Relaxed surfaces of Zr6ZnN (P-1)

Miller indices refer to the conventional cell with roughly a = 5.1 Å, b = 5.8 Å, c = 5.9 Å, alpha = 80.8°, beta = 66.8°, gamma = 89.8°. A slab's termination, or an adsorbate's site, needn't be the most stable one. Unless it was free, the lattice is the bulk crystal's, which may come from another functional.

A (010) slab (2 N, 2 Zn and 12 Zr atoms), relaxed in RPBE with the first 8 atoms held:
16
Lattice="5.145 0 0 -2.359 5.4952 0 0 0 25.4687" pbc="T T F"
Zn 2.572 5.424 6.381
Zr 0.343 2.723 7.297
Zr 2.479 0.499 7.986
Zr 2.963 3.674 8.42
N 1.416 2.242 9.12
Zr -0.066 0.766 9.847
Zr 0.265 3.933 10.308
Zr 2.631 1.841 10.977
Zn 2.87 4.505 11.95
Zr 0.184 1.642 13.013
Zr 0.225 5.108 13.733
Zr 2.875 2.824 14.132
N 1.398 1.292 14.877
Zr 2.747 5.283 15.707
Zr 0.297 3.037 15.906
Zr 2.574 1.002 16.646

A (010) slab (2 N, 2 Zn and 12 Zr atoms), relaxed in RPBE with the first 8 atoms held:
16
Lattice="5.145 0 0 -2.359 5.4952 0 0 0 25.4687" pbc="T T F"
Zr 2.536 0.967 6.345
Zr 0.278 3.036 7.072
Zr 2.705 5.285 7.299
N 1.371 1.28 8.113
Zr 2.87 2.797 8.827
Zr 0.183 5.092 9.294
Zr 0.176 1.689 9.964
Zn 2.797 4.513 10.977
Zr 2.54 1.795 11.961
Zr 0.268 3.91 12.631
Zr -0.169 0.793 13.175
N 1.373 2.229 13.839
Zr 2.981 3.611 14.49
Zr 2.407 0.48 14.964
Zr 0.356 2.761 15.672
Zn 2.517 5.413 16.469

A (010) slab with H added as an adsorbate (1 H, 4 N, 4 Zn and 24 Zr atoms), relaxed in RPBE with the first 16 atoms held:
33
Lattice="2.786 5.4952 0 -7.5039 5.4952 0 0 0 25.4687" pbc="T T F"
Zn -2.573 5.424 6.381
Zn 2.572 5.424 6.381
Zr 0.343 2.723 7.297
Zr -2.016 8.218 7.297
Zr -5.025 5.994 7.986
Zr 0.12 5.994 7.986
Zr -2.181 3.674 8.42
Zr -4.54 9.169 8.42
N -6.088 7.737 9.12
N -0.943 7.737 9.12
Zr -0.066 0.766 9.847
Zr -2.425 6.261 9.847
Zr -4.879 3.933 10.308
Zr 0.265 3.933 10.308
Zr -2.513 1.841 10.977
Zr -4.872 7.336 10.977
Zn -2.263 4.502 11.936
Zn -4.62 10.007 11.945
Zr 0.185 1.647 13.024
Zr -2.196 7.112 13.034
Zr -4.933 5.091 13.73
Zr 0.239 5.117 13.687
Zr -2.284 2.811 14.109
Zr -4.657 8.329 14.123
N -6.104 6.804 14.883
N -0.967 6.76 14.883
Zr -2.354 5.203 15.74
Zr -4.762 10.804 15.693
Zr 0.275 3.116 15.95
Zr -2.081 8.504 15.899
Zr -4.928 6.505 16.639
Zr 0.209 6.493 16.658
H -0.774 4.698 17.094

A (010) slab with H added as an adsorbate (1 H, 4 N, 4 Zn and 24 Zr atoms), relaxed in RPBE with the first 16 atoms held:
33
Lattice="2.786 5.4952 0 -7.5039 5.4952 0 0 0 25.4687" pbc="T T F"
Zr -4.968 6.462 6.345
Zr 0.177 6.462 6.345
Zr 0.278 3.036 7.072
Zr -2.081 8.531 7.072
Zr -2.44 5.285 7.299
Zr -4.799 10.78 7.299
N -6.133 6.775 8.113
N -0.988 6.775 8.113
Zr -2.275 2.797 8.827
Zr -4.634 8.292 8.827
Zr -4.962 5.092 9.294
Zr 0.183 5.092 9.294
Zr 0.176 1.689 9.964
Zr -2.183 7.185 9.964
Zn -2.348 4.513 10.977
Zn -4.707 10.008 10.977
Zr -4.955 7.297 11.941
Zr 0.217 7.314 12.007
Zr -4.853 3.903 12.644
Zr 0.237 3.913 12.635
Zr -0.161 0.758 13.166
Zr -2.5 6.288 13.152
N -6.138 7.701 13.813
N -0.96 7.744 13.875
Zr -4.525 9.089 14.463
Zr -2.237 3.696 14.638
Zr -5.066 5.953 14.937
Zr 0.033 5.984 14.991
Zr 0.351 2.742 15.63
Zr -2.105 8.198 15.678
H -0.87 4.376 16.139
Zn 2.562 5.418 16.438
Zn -2.922 5.502 16.727

A (010) slab with S added as an adsorbate (4 N, 1 S, 4 Zn and 24 Zr atoms), relaxed in RPBE with the first 16 atoms held:
33
Lattice="2.786 5.4952 0 -7.5039 5.4952 0 0 0 25.4687" pbc="T T F"
Zn -2.573 5.424 6.381
Zn 2.572 5.424 6.381
Zr 0.343 2.723 7.297
Zr -2.016 8.218 7.297
Zr -5.025 5.994 7.986
Zr 0.12 5.994 7.986
Zr -2.181 3.674 8.42
Zr -4.54 9.169 8.42
N -6.088 7.737 9.12
N -0.943 7.737 9.12
Zr -0.066 0.766 9.847
Zr -2.425 6.261 9.847
Zr -4.879 3.933 10.308
Zr 0.265 3.933 10.308
Zr -2.513 1.841 10.977
Zr -4.872 7.336 10.977
Zn -4.616 9.997 11.944
Zn -2.302 4.515 12.002
Zr 0.157 1.631 13.007
Zr -2.14 7.21 13.007
Zr -4.933 5.127 13.736
Zr 0.229 5.112 13.711
Zr -4.635 8.306 14.121
Zr -2.262 2.832 14.194
N -6.141 6.777 14.862
N -0.936 6.815 14.887
Zr -2.442 5.411 15.665
Zr -4.74 10.683 15.699
Zr 0.211 2.943 15.939
Zr -2.042 8.563 15.981
Zr -4.955 6.616 16.642
Zr 0.229 6.294 16.665
S -2.272 3.271 17.018

A (010) slab with S added as an adsorbate (4 N, 1 S, 4 Zn and 24 Zr atoms), relaxed in RPBE with the first 16 atoms held:
33
Lattice="2.786 5.4952 0 -7.5039 5.4952 0 0 0 25.4687" pbc="T T F"
Zn -2.573 5.424 6.381
Zn 2.572 5.424 6.381
Zr 0.343 2.723 7.297
Zr -2.016 8.218 7.297
Zr -5.025 5.994 7.986
Zr 0.12 5.994 7.986
Zr -2.181 3.674 8.42
Zr -4.54 9.169 8.42
N -6.088 7.737 9.12
N -0.943 7.737 9.12
Zr -0.066 0.766 9.847
Zr -2.425 6.261 9.847
Zr -4.879 3.933 10.308
Zr 0.265 3.933 10.308
Zr -2.513 1.841 10.977
Zr -4.872 7.336 10.977
Zn -2.239 4.521 11.935
Zn -4.577 9.991 11.905
Zr 0.157 1.594 13.029
Zr -2.224 7.123 13.025
Zr 0.246 5.099 13.74
Zr -4.919 5.159 13.712
Zr -2.302 2.81 14.061
Zr -4.684 8.375 14.106
N -6.094 6.792 14.907
N -0.97 6.792 14.874
Zr -2.365 5.201 15.667
Zr -4.714 10.739 15.743
Zr 0.251 3.003 15.886
Zr -2.103 8.573 15.898
Zr -4.823 6.601 16.656
Zr 0.168 6.594 16.679
S -2.336 6.755 17.773

A (1-12) slab (5 N, 5 Zn and 30 Zr atoms), relaxed in r2SCAN:
40
Lattice="7.7276 0 0 3.2205 8.4079 0 0 0 24.9982" pbc="T T F"
Zr 4.579 3.539 7.205
N 4.801 1.416 7.542
Zr 6.958 2.007 7.485
Zr 8.378 7.711 7.615
Zr 3.74 6.72 7.821
Zr 2.654 1.232 7.925
Zn 6.712 5.252 7.876
Zr 1.763 4.228 8.044
Zr 0.286 0.605 9.833
Zr 6.083 7.239 9.813
Zr 5.053 1.364 9.98
N 3.859 6.803 10.01
Zr 4.115 4.576 10.053
Zr 9.318 6.456 10.119
Zr 7.169 3.674 10.206
Zn 2.333 2.371 10.481
Zr 3.899 6.895 12.242
Zr 1.708 4.249 12.415
Zr 6.922 6.02 12.412
N 7.229 3.821 12.499
Zn 8.839 8.025 12.499
Zr 7.536 1.621 12.586
Zr 5.022 3.393 12.583
Zr 2.831 0.746 12.756
Zn 4.397 5.27 14.518
Zr 7.289 3.968 14.792
Zr 5.14 1.186 14.879
Zr 2.615 3.066 14.945
N 2.871 0.839 14.989
Zr 9.405 6.278 15.018
Zr 0.647 0.403 15.185
Zr 6.444 7.037 15.165
Zr 4.967 3.414 16.954
Zn 7.746 2.39 17.122
Zr 4.076 6.41 17.073
Zr 2.99 0.922 17.177
Zr 9.3 8.339 17.383
Zr 7.5 5.635 17.514
N 9.656 6.226 17.456
Zr 2.151 4.102 17.793

A (121) slab (5 N, 5 Zn and 30 Zr atoms), relaxed in r2SCAN:
40
Lattice="6.0986 0 0 0.6641 10.3284 0 0 0 25.592" pbc="T T F"
Zn 4.399 1.463 7.729
Zr 1.125 2.417 7.691
Zr 3.138 7.067 7.696
Zr 0.983 5.227 7.836
N 5.135 6.198 7.835
Zr 6.099 8.19 7.854
Zr 3.025 9.868 8.089
Zr 4.18 4.213 8.219
Zr 0.082 0.601 9.737
Zr 5.052 6.289 10.201
Zr 2.964 1.816 10.299
Zn 2.288 5.28 10.267
N 2.718 10.07 10.281
Zr 1.766 8.012 10.371
Zr 4.728 9.121 10.548
Zr 6.26 3.447 10.559
Zr 3.872 4.309 12.317
Zr 2.534 10.09 12.514
Zr 4.936 1.35 12.703
N 5.852 3.454 12.796
Zn 6.184 8.618 12.796
Zr 0.669 5.558 12.889
Zr 3.736 7.146 13.078
Zr 1.733 2.599 13.275
Zr 5.444 3.461 15.033
Zr 1.541 8.115 15.044
Zr 4.503 9.225 15.221
Zn 3.317 1.628 15.325
Zr 2.641 5.092 15.293
N 3.551 7.167 15.311
Zr 0.554 0.62 15.391
Zr 5.523 6.307 15.855
Zr 1.425 2.696 17.373
Zr 3.244 7.368 17.503
Zr 6.268 9.047 17.738
N 0.47 0.71 17.757
Zr 4.623 1.682 17.756
Zr 4.48 4.491 17.901
Zn 1.206 5.445 17.863
Zr 3.131 10.17 17.896

A (1-20) slab (10 N, 10 Zn and 60 Zr atoms), relaxed in r2SCAN with the first 22 atoms held:
80
Lattice="5.9291 0 0 1.9881 21.2992 0 0 0 27.5059" pbc="T T F"
Zr 0.691 2.134 11.645
Zr 1.685 12.783 11.645
N 4.508 10.052 12.502
N 5.502 20.702 12.502
Zr 1.401 7.321 13.36
Zr 2.395 17.971 13.36
Zr 2.659 1.22 13.523
Zr 3.653 11.869 13.523
Zr 6.477 10.375 13.713
Zr 7.471 21.024 13.713
Zn 5.016 2.754 13.753
Zr 4.55 5.782 13.793
Zn 6.01 13.403 13.753
Zr 5.544 16.432 13.793
Zr 1.445 4.288 13.983
Zr 2.439 14.937 13.983
Zr 3.697 8.835 14.146
Zr 4.691 19.485 14.146
N 0.59 6.104 15.004
N 1.584 16.754 15.004
Zr 3.412 3.373 15.861
Zr 4.407 14.023 15.861
Zr 2.815 15.297 8.308
Zr 1.75 4.897 8.352
Zr 5.379 20.123 8.588
Zr 4.38 9.206 8.674
Zn 1.14 10.483 8.71
Zn 0.263 0.01 8.921
Zr 2.302 1.949 8.914
N 6.495 18.515 8.901
Zr 5.356 3.072 8.969
Zr 4.697 6.142 8.975
Zr 3.274 12.297 8.965
Zr 6.341 13.593 8.956
Zr 5.623 16.65 8.999
Zr 2.593 18.234 9.22
Zr 1.47 7.684 9.279
N 1.414 3.531 10.039
N 2.429 14.03 9.986
Zr 4.209 0.715 10.809
Zr 5.301 11.209 10.778
Zr 6.372 5.2 11.114
Zr 1.499 15.753 11.093
Zr 3.38 3.758 11.208
Zr 4.397 14.289 11.153
Zn 3.119 6.545 11.311
Zr 2.537 9.734 11.33
Zr 6.325 18.998 11.315
Zr 3.517 20.368 11.347
Zn 4.187 17.128 11.386
Zr 5.294 8.244 11.459
Zr 6.727 18.563 16.047
Zn 1.905 9.678 16.12
Zr 2.575 6.439 16.158
Zr 5.696 7.809 16.191
Zr 3.555 17.073 16.176
Zn 2.973 20.261 16.195
Zr 0.724 1.749 16.298
Zr 3.66 0.307 16.392
Zr 4.593 11.053 16.413
Zr 1.695 12.517 16.353
Zr 5.824 4.792 16.697
Zr 6.72 15.598 16.727
N 2.69 1.976 17.467
N 3.663 12.776 17.52
Zr 4.622 19.122 18.227
Zr 3.499 8.572 18.286
Zr 4.677 2.435 18.537
Zr 6.398 10.157 18.507
Zr 5.68 13.214 18.55
Zr 2.817 14.51 18.541
Zr 7.324 20.664 18.531
Zr 1.801 3.558 18.592
Zn 3.841 5.497 18.585
N 5.526 8.291 18.605
Zn 4.952 16.323 18.796
Zr 1.712 17.6 18.832
Zr 0.713 6.684 18.917
Zr 2.354 0.61 19.154
Zr 3.277 11.509 19.198

A (1-20) slab (14 N, 14 Zn and 84 Zr atoms), relaxed in r2SCAN with the first 22 atoms held:
112
Lattice="5.9291 0 0 1.9881 21.2992 0 0 0 32.5082" pbc="T T F"
Zr 3.697 8.835 14.146
Zr 4.691 19.485 14.146
N 0.59 6.104 15.004
N 1.584 16.754 15.004
Zr 3.412 3.373 15.861
Zr 4.407 14.023 15.861
Zr 5.664 7.921 16.024
Zr 6.658 18.571 16.024
Zr 2.559 6.426 16.214
Zr 3.553 17.076 16.214
Zr 0.632 1.834 16.294
Zn 2.093 9.455 16.254
Zr 1.626 12.484 16.294
Zn 3.087 20.105 16.254
Zr 3.456 0.339 16.484
Zr 4.45 10.989 16.484
Zr 5.708 4.887 16.647
Zr 6.702 15.537 16.647
N 2.601 2.156 17.505
N 3.595 12.806 17.505
Zr 6.418 10.075 18.362
Zr 7.412 20.724 18.362
Zr 1.724 4.909 8.34
Zr 2.76 15.286 8.33
Zr 5.347 20.109 8.579
Zr 4.346 9.19 8.689
Zn 1.112 10.452 8.713
Zn 0.236 0.008 8.929
Zr 2.268 1.96 8.863
Zr 5.323 3.078 8.942
Zr 4.7 6.141 8.934
N 6.474 18.511 8.91
Zr 3.223 12.277 8.964
Zr 6.298 13.57 8.961
Zr 5.625 16.631 8.967
Zr 1.453 7.674 9.304
Zr 2.573 18.204 9.261
N 1.377 3.534 10.009
N 2.373 13.998 10.004
Zr 4.16 0.735 10.787
Zr 5.274 11.196 10.768
Zr 6.324 5.177 11.121
Zr 4.336 14.267 11.144
Zr 7.349 15.713 11.117
Zr 3.329 3.769 11.173
Zn 3.152 6.524 11.272
Zr 2.537 9.727 11.343
Zr 6.285 18.995 11.293
Zr 3.499 20.367 11.347
Zn 4.218 17.056 11.376
Zr 5.288 8.234 11.473
Zr 0.675 2.124 11.599
Zr 1.634 12.734 11.664
N 4.52 10.068 12.52
N 5.487 20.727 12.49
Zr 1.433 7.262 13.309
Zr 2.386 17.929 13.275
Zr 2.62 1.219 13.54
Zr 3.668 11.872 13.539
Zn 4.927 2.845 13.607
Zr 6.47 10.366 13.701
Zn 5.971 13.508 13.693
Zr 7.43 21.024 13.66
Zr 4.535 5.787 13.866
Zr 5.549 16.419 13.867
Zr 1.429 4.267 14.015
Zr 2.461 14.942 13.99
Zr 1.724 3.968 18.518
Zr 2.756 14.643 18.493
Zr 4.565 2.491 18.641
Zr 5.58 13.123 18.643
Zn 4.143 5.402 18.815
Zr 3.644 8.545 18.807
Zr 4.672 19.185 18.848
Zn 5.187 16.065 18.902
Zr 6.446 7.038 18.969
Zr 7.495 17.691 18.968
Zr 1.799 0.982 19.233
Zr 2.752 11.648 19.199
N 5.594 8.842 19.988
N 6.616 19.482 20.019
Zr 2.551 6.176 20.845
Zr 3.51 16.786 20.909
Zr 4.826 10.676 21.035
Zn 5.896 1.855 21.132
Zr 1.648 9.183 21.166
Zn 6.962 12.386 21.236
Zr 2.674 19.843 21.161
Zr 5.817 21.214 21.215
Zr 6.785 15.141 21.335
Zr 2.765 3.197 21.391
Zr 5.778 4.644 21.365
Zr 3.791 13.733 21.387
Zr 4.84 7.714 21.74
Zr 5.954 18.175 21.721
N 1.812 4.912 22.504
N 2.808 15.376 22.499
Zr 1.612 0.706 23.248
Zr 2.732 11.236 23.204
Zr 4.49 2.279 23.542
Zr 3.817 5.34 23.548
Zr 0.962 6.633 23.545
N 3.641 0.399 23.598
Zr 5.414 12.769 23.574
Zr 4.791 15.833 23.566
Zr 1.917 16.95 23.645
Zn 3.949 18.902 23.579
Zn 3.073 8.458 23.796
Zr 5.768 9.721 23.819
Zr 6.755 20.101 23.929
Zr 1.425 3.624 24.178
Zr 2.461 14.001 24.168

A (11-1) slab (10 N, 10 Zn and 60 Zr atoms), relaxed in r2SCAN:
80
Lattice="8.9116 0 0 2.9126 14.1336 0 0 0 27.539" pbc="T T F"
N 5.268 1.648 8.02
Zr 10.378 10.362 8.489
Zr 4.176 3.323 8.561
Zr 7.662 5.141 8.567
Zr 4.745 6.231 8.699
Zr 4.557 12.034 8.658
Zn 1.443 4.103 8.824
Zn 7.733 11.337 8.844
Zr 10.532 13.173 8.798
Zr 1.21 1.004 8.9
Zr 7.032 2.126 8.947
Zr 7.247 8.169 8.901
Zr 4.291 0.137 8.96
Zr 10.239 7.123 9.036
Zr 3.921 9.132 9.218
N 6.538 6.311 9.999
N 3.467 13.311 10.035
Zr 6.126 10.486 11.003
Zr 3.001 2.188 11.061
Zr 9.018 3.394 11.136
Zr 5.807 4.446 11.088
Zr 9.085 9.324 11.056
Zr 2.758 5.334 11.205
Zr 2.765 11.47 11.202
Zr 8.26 0.531 11.346
Zr 8.338 6.453 11.348
Zr 5.31 7.608 11.298
Zr 8.666 12.465 11.337
Zn 5.678 1.551 11.404
Zr 5.242 13.47 11.375
Zn 2.635 8.283 11.547
N 7.885 10.541 12.448
N 1.939 3.471 12.458
Zr 3.84 3.547 13.646
Zr 7.123 8.675 13.629
Zr 4.499 0.521 13.705
Zr 1.217 1.617 13.719
Zr 4.431 6.377 13.741
Zr 6.679 11.823 13.748
Zr 9.728 4.768 13.798
Zn 7.079 5.572 13.77
Zr 4.03 9.527 13.82
Zr 9.66 10.623 13.834
Zn 4.08 12.639 13.77
Zr 10.393 13.455 13.791
Zr 7.036 2.469 13.91
Zr 10.319 7.597 13.893
N 6.274 0.604 15.091
N 3.308 7.674 15.081
Zn 2.613 2.862 15.992
Zn 8.481 9.593 16.135
Zr 8.849 3.536 16.241
Zr 5.821 4.691 16.192
Zr 5.899 10.613 16.193
Zr 2.918 11.808 16.164
Zr 8.406 12.813 16.202
Zr 2.49 5.81 16.334
Zr 5.395 13.808 16.337
Zr 5.141 7.751 16.403
Zr 8.033 0.659 16.536
Zr 5.074 1.82 16.483
Zr 8.352 6.698 16.451
Zr 2.246 8.957 16.478
N 7.621 4.833 17.54
N 4.693 11.967 17.504
Zr 1.326 2.012 18.321
Zr 3.92 4.022 18.503
Zr 6.912 2.976 18.638
Zr 7.127 9.018 18.592
Zr 4.037 10.141 18.639
Zr 9.868 11.007 18.579
Zn 3.804 7.042 18.715
Zr 6.539 12.105 18.741
Zn 9.338 13.941 18.695
Zr 9.414 4.913 18.841
Zr 3.603 13.244 18.881
Zr 3.781 0.783 19.05
Zr 6.497 6.003 18.972
Zr 9.983 7.822 18.978
N 8.891 9.496 19.519

A (11-1) slab (14 N, 14 Zn and 84 Zr atoms), relaxed in r2SCAN:
112
Lattice="8.9116 0 0 2.9126 14.1336 0 0 0 32.5546" pbc="T T F"
N 5.242 1.739 8.008
Zr 4.083 3.362 8.563
Zr 7.618 5.148 8.582
Zr 4.548 12.107 8.62
Zr 4.679 6.251 8.665
Zr 10.165 10.455 8.736
Zr 4.272 0.146 8.787
Zn 1.43 4.224 8.835
Zn 7.462 11.362 8.829
Zr 10.573 13.254 8.849
Zr 1.246 1.083 8.931
Zr 7.191 8.142 8.923
Zr 6.957 2.154 9.062
Zr 3.97 9.182 9.077
Zr 10.24 7.128 9.197
N 6.463 6.284 9.998
N 3.518 13.355 10.055
Zr 3.132 2.205 11.145
Zr 9.095 3.439 11.145
Zr 5.733 4.381 11.051
Zr 8.997 9.23 11.142
Zr 6.059 10.429 11.064
Zr 2.781 5.348 11.316
Zr 5.235 7.588 11.293
Zr 2.801 11.55 11.252
Zr 8.647 12.33 11.271
Zr 5.388 13.472 11.294
Zr 8.395 0.571 11.398
Zn 5.664 1.098 11.351
Zr 8.197 6.41 11.415
Zn 2.713 8.64 11.432
N 1.985 3.496 12.512
N 7.837 10.497 12.488
Zr 1.569 7.531 13.633
Zr 1.253 1.686 13.742
Zr 7.002 2.38 13.748
Zn 7.048 5.252 13.719
Zr 7.109 8.639 13.692
Zr 10.311 13.366 13.714
Zr 4.416 0.471 13.789
Zr 9.735 4.79 13.838
Zr 4.58 6.401 13.777
Zr 6.654 11.808 13.814
Zn 4.112 12.888 13.766
Zr 3.813 3.601 13.863
Zr 4.07 9.565 13.86
Zr 9.634 10.583 13.865
N 6.288 0.583 15.036
N 3.323 7.694 15.034
Zr 2.899 11.751 16.082
Zr 8.795 3.487 16.201
Zr 5.835 4.741 16.235
Zr 2.583 5.837 16.214
Zr 8.131 0.696 16.319
Zn 2.527 2.718 16.277
Zr 8.383 6.687 16.253
Zr 2.103 8.997 16.304
Zn 8.439 9.785 16.277
Zr 5.864 10.573 16.251
Zr 8.495 12.884 16.301
Zr 5.385 13.734 16.341
Zr 5.171 1.95 16.354
Zr 5.068 7.819 16.473
N 7.678 4.853 17.519
N 4.645 11.876 17.521
Zr 4.231 0.647 18.717
Zr 1.242 1.836 18.691
Zr 10.225 7.763 18.74
Zr 7.245 8.987 18.69
Zr 3.897 10.005 18.695
Zn 6.918 0.185 18.835
Zr 6.964 3.056 18.807
Zr 3.802 3.751 18.813
Zr 9.55 4.966 18.765
Zr 6.568 6.205 18.841
Zn 3.855 6.682 18.788
Zr 3.387 13.169 18.777
Zr 9.77 10.932 18.863
Zr 6.398 12.039 18.922
N 3.07 1.941 20.043
N 9.042 9.073 20.067
Zn 5.254 10.93 21.123
Zr 8.682 13.16 21.139
Zr 2.274 0.088 21.239
Zn 8.302 4.339 21.204
Zr 5.571 4.866 21.157
Zr 2.58 6.099 21.261
Zr 8.232 7.24 21.284
Zr 5.166 8.021 21.302
Zr 2.732 11.983 21.262
Zr 4.872 1.998 21.41
Zr 1.923 3.231 21.41
Zr 7.882 10.34 21.412
Zr 8.233 1.056 21.504
Zr 1.908 9.141 21.49
N 4.45 6.215 22.5
N 10.416 13.286 22.557
Zr 6.639 12.442 23.358
Zr 7.01 3.283 23.493
Zr 3.998 10.389 23.477
Zr 3.809 4.354 23.623
Zr 9.688 11.428 23.632
Zn 3.624 1.213 23.72
Zr 6.306 6.316 23.705
Zn 9.417 8.208 23.725
Zr 9.694 5.291 23.767
Zr 6.714 9.116 23.819
Zr 3.42 7.464 23.934
Zr 3.288 13.319 23.89
Zr 6.348 0.289 23.972
Zr 0.971 2.075 23.992
N 8.724 3.698 24.547

A (011) slab (3 N, 3 Zn and 18 Zr atoms), relaxed in r2SCAN:
24
Lattice="5.088 0 0 -2.3054 7.2426 0 0 0 26.8406" pbc="T T F"
Zr -0.046 0.927 7.635
Zr 0.067 6.341 7.933
Zn 0.015 3.652 8.767
Zr 2.534 2.271 8.888
N 3.721 0.284 9.167
Zr 2.557 5.577 9.74
Zr -0.14 1.435 10.701
Zr 0.009 7.134 10.857
Zr -0.018 4.428 11.591
Zr 2.442 2.96 12.058
Zr 2.656 6.07 12.877
Zn 2.382 0.521 13.42
N -1.315 4.143 13.42
Zr -0.197 2.215 13.963
Zr 0.017 5.325 14.783
Zr 2.476 3.857 15.249
Zr 2.45 1.151 15.984
Zr 2.599 6.85 16.14
Zr -0.099 2.708 17.101
N 1.043 0.758 17.674
Zr -0.075 6.014 17.953
Zn 2.443 4.633 18.073
Zr 2.392 1.944 18.908
Zr 4.81 0.116 19.206

A (010) slab (3 N, 3 Zn and 18 Zr atoms), relaxed in r2SCAN with the first 10 atoms held:
24
Lattice="5.088 0 0 -2.3437 5.4463 0 0 0 31.0824" pbc="T T F"
Zn 2.783 4.469 12.184
Zr 0.183 1.652 13.199
Zr 0.21 5.044 13.838
Zr 2.861 2.757 14.296
N 1.43 1.257 15.033
Zr 2.742 5.204 15.77
Zr 0.306 2.918 16.229
Zr 2.676 0.863 16.867
Zn 2.821 3.492 17.883
Zr 0.222 0.675 18.899
Zr 0.256 2.513 7.561
Zr 2.528 0.49 8.289
Zr 2.858 3.717 8.493
N 1.432 2.215 9.316
Zr -0.025 0.692 10.061
Zr 0.273 3.88 10.474
Zr 2.644 1.856 11.177
Zr 0.207 4.081 19.547
Zr 2.925 1.76 20.041
N 1.442 0.296 20.753
Zr 2.62 4.342 21.436
Zr 0.397 2.025 21.875
Zr 0.136 5.228 22.573
Zn 3.059 2.55 23.326

A (001) slab (6 N, 6 Zn and 36 Zr atoms), relaxed in r2SCAN:
48
Lattice="5.7826 0 0 -0.0674 10.1758 0 0 0 31.1039" pbc="T T F"
Zn 5.449 10.143 7.714
Zr 4.4 2.56 8.59
Zr 4.34 7.562 8.562
Zr 2.516 0.06 8.672
Zr 2.21 5.165 8.771
Zr 1.407 7.784 10.018
Zr 1.476 2.647 10.079
N 3.259 6.433 10.14
N 3.361 1.377 10.174
Zr 5.22 5.196 10.273
Zr 5.242 0.118 10.355
Zr 4.306 2.771 11.607
Zr 4.246 7.838 11.577
Zr 2.441 0.254 11.987
Zr 2.364 5.347 11.977
Zn 0.94 2.737 12.828
Zn 0.895 7.85 12.782
Zr 5.16 0.163 13.727
Zr 5.121 5.261 13.71
Zr 3.268 2.692 14.225
Zr 3.217 7.781 14.215
Zr 2.388 0.285 15.507
Zr 2.353 5.365 15.499
Zr 0.353 2.886 15.605
N 4.244 4.126 15.552
Zr 0.318 7.966 15.597
N 4.211 9.213 15.552
Zr 5.271 0.47 16.888
Zr 5.221 5.559 16.879
Zr 3.368 2.99 17.393
Zr 3.329 8.088 17.377
Zn 1.811 0.401 18.322
Zn 1.767 5.514 18.276
Zr 0.342 2.904 19.127
Zr 0.265 7.997 19.117
Zr 4.243 0.413 19.527
Zr 4.183 5.48 19.497
Zr 3.247 8.133 20.749
Zr 3.269 3.055 20.831
N 5.128 6.874 20.93
N 5.23 1.818 20.964
Zr 1.23 5.604 21.025
Zr 1.299 0.468 21.085
Zr 0.497 3.086 22.333
Zr 0.19 8.191 22.432
Zr 4.149 0.689 22.542
Zr 4.089 5.691 22.514
Zn 2.973 8.284 23.39

A (201) slab (10 N, 10 Zn and 60 Zr atoms), relaxed in r2SCAN with the first 18 atoms held:
80
Lattice="10.8999 0 0 -1.9501 11.3996 0 0 0 27.7104" pbc="T T F"
N 1.91 2.734 12.584
N 0.935 8.434 12.584
Zr 8.818 1.982 13.741
Zr 7.842 7.682 13.741
Zr 2.259 0.884 13.82
Zr 3.528 3.914 13.783
Zr 1.284 6.583 13.82
Zr 2.553 9.614 13.783
Zr 5.649 1.521 13.927
Zr 6.918 4.551 13.89
Zn 9.551 5.567 13.855
Zr 4.674 7.221 13.927
Zr 5.943 10.251 13.89
Zn 8.576 11.267 13.855
Zr 0.359 3.453 13.969
Zr -0.616 9.153 13.969
N 7.267 2.701 15.126
N 6.292 8.401 15.126
N 1.203 8.603 7.917
Zr 8.857 2.353 8.36
Zr 1.267 6.702 8.597
Zr 8.007 7.54 8.722
Zr 6.126 10.144 8.732
Zr 2.225 0.721 8.786
Zr 6.876 4.594 8.835
Zr -0.578 9.315 8.753
Zr 5.858 1.636 8.899
Zr 0.806 3.276 8.908
Zn 9.707 5.251 8.865
Zr 4.79 7.327 8.933
Zr 2.636 9.69 8.896
Zn 10.424 0.184 9.084
Zr 3.805 4.309 9.147
N 7.505 2.72 9.976
N 6.486 8.405 10.025
Zr 7.994 0.816 11.037
Zr 3.353 2.061 11.063
Zr 9.028 3.901 11.205
Zr 2.497 7.62 11.217
Zr 8.098 9.572 11.169
Zr 1.447 4.601 11.289
Zr 6.772 6.554 11.255
Zr -0.699 7.334 11.27
Zr 0.302 1.588 11.402
Zr 4.916 9.23 11.377
Zr 0.661 10.288 11.356
Zn 5.249 0.1 11.455
Zr 5.976 3.335 11.453
Zn 4.23 5.543 11.616
Zn 3.972 5.591 16.094
Zr 3.286 1.905 16.333
Zr 2.226 7.8 16.257
Zr 7.9 9.547 16.308
Zn 2.952 11.035 16.256
Zr 7.54 0.846 16.354
Zr 8.901 3.801 16.44
Zr 6.754 6.534 16.421
Zr 0.104 1.563 16.541
Zr 5.704 3.515 16.493
Zr 1.43 4.581 16.456
Zr -0.826 7.234 16.505
Zr 4.849 9.074 16.647
Zr 0.208 10.319 16.673
N 1.716 2.73 17.685
N 0.696 8.415 17.734
Zr 4.397 6.826 18.564
Zn 8.677 10.951 18.626
Zr 5.566 1.445 18.815
Zr 3.411 3.808 18.777
Zn 9.394 5.883 18.846
Zr 7.396 7.859 18.802
Zr 2.344 9.498 18.811
Zr 1.326 6.54 18.875
Zr 5.977 10.414 18.924
Zr 2.076 0.991 18.979
Zr 8.78 1.82 18.957
Zr 0.195 3.595 18.988
Zr 6.935 4.433 19.113
Zr -0.655 8.782 19.351
N 6.998 2.532 19.793
